Relaxed structures: F-43m CuI(110) on Fd-3m C(110)

1 cell of CuI(110) on 3 of C(110), with [1-10] along [1-1-2]; the film is strained by +3.0% and +3.0% in the plane and −2.4% along its normal. The learned potential PET-MAD placed the film on the substrate, for up to three pairs of terminations. DFT then relaxed up to 6 Å on each side of the interface, with the rest of the substrate held and the rest of the film rigid, and the same atoms of each slab alone.

The interface (66 C, 9 Cu, 6 H and 9 I atoms), relaxed in r2SCAN+rVV10:
90
Lattice="2.5165 3.5588 0 -5.0329 3.5588 0 0 0 44.8" pbc="T T F"
H -0.001 1.197 6.512
H -3.775 3.25 6.512
H -1.259 3.25 6.512
H 1.258 3.25 6.512
H -2.518 4.755 6.512
H -0.001 4.755 6.512
C -2.517 1.797 7.423
C 0 1.797 7.423
C -1.258 2.65 7.423
C 1.258 2.65 7.423
C -2.517 5.356 7.423
C -1.258 6.209 7.423
C 0 0.886 8.652
C -3.775 3.561 8.652
C -1.259 3.561 8.652
C 1.258 3.561 8.652
C -2.517 4.444 8.652
C 0 4.444 8.652
C 0 1.778 9.908
C -1.259 2.669 9.908
C 1.258 2.669 9.908
C -2.516 5.337 9.908
C 0 5.337 9.908
C -1.259 6.228 9.908
C 0 0.89 11.162
C -3.775 3.559 11.162
C -1.258 3.559 11.162
C 1.258 3.559 11.162
C -2.517 4.449 11.162
C 0 4.449 11.162
C -2.516 1.779 12.42
C 0 1.779 12.42
C -3.775 2.669 12.42
C -1.258 2.669 12.42
C 1.258 2.669 12.42
C -2.517 5.338 12.42
C 0 0.89 13.678
C -3.775 3.559 13.678
C -1.258 3.559 13.678
C 1.258 3.559 13.678
C -2.517 4.449 13.678
C 0 4.449 13.678
C -2.516 1.779 14.937
C 0 1.779 14.937
C -3.775 2.669 14.937
C -1.258 2.669 14.937
C 1.258 2.669 14.937
C -2.517 5.338 14.937
C 0 0.89 16.195
C -3.775 3.559 16.195
C -1.258 3.559 16.195
C 1.258 3.559 16.195
C -2.517 4.449 16.195
C 0 4.449 16.195
C 0.002 1.788 17.45
C -1.258 2.662 17.449
C -2.519 5.343 17.447
C -1.262 6.225 17.446
C -2.517 1.781 17.457
C 1.259 2.677 17.457
C 0.004 0.886 18.706
C -3.787 3.58 18.709
C -1.257 3.579 18.746
C 1.265 3.571 18.732
C -2.522 4.418 18.723
C -0.003 4.414 18.756
C -1.266 2.555 19.835
C -2.518 5.407 19.829
C 0.002 1.831 19.934
C -2.526 1.89 19.851
C 1.27 2.635 19.944
C -1.258 6.168 19.857
Cu -0.077 0.294 21.34
I -2.462 4.449 22.145
I -1.103 0.841 23.803
Cu -0.968 3.412 23.975
Cu -4.819 3.479 25.855
I -2.365 4.41 25.942
I -1.083 0.83 27.961
Cu -1.028 3.462 27.96
Cu -4.803 3.461 30.025
I -2.341 4.388 30.026
I -1.083 0.83 32.092
Cu -1.028 3.462 32.091
I -2.409 4.438 34.079
Cu -4.839 3.488 34.298
I -1.234 0.955 36.183
Cu -1.207 3.616 36.246
Cu -4.349 3.118 37.17
I -2.479 4.466 38.287

The strained slab of F-43m CuI(110) alone (9 Cu and 9 I atoms), relaxed in r2SCAN+rVV10:
18
Lattice="2.5165 3.5588 0 -5.0329 3.5588 0 0 0 30.24" pbc="T T F"
I -2.715 4.307 6.88
Cu -2.044 6.458 8.091
I -1.202 1.138 8.941
Cu -1.143 4.006 8.854
Cu -2.403 7.036 10.776
I -2.466 4.459 11.06
I -1.117 0.848 13.033
Cu -1.062 3.48 13.032
Cu -4.837 3.48 15.098
I -2.375 4.407 15.099
I -1.117 0.848 17.164
Cu -1.062 3.48 17.163
I -2.443 4.457 19.151
Cu -4.873 3.506 19.371
I -1.269 0.974 21.256
Cu -1.241 3.635 21.319
Cu -4.383 3.137 22.243
I -2.513 4.485 23.36
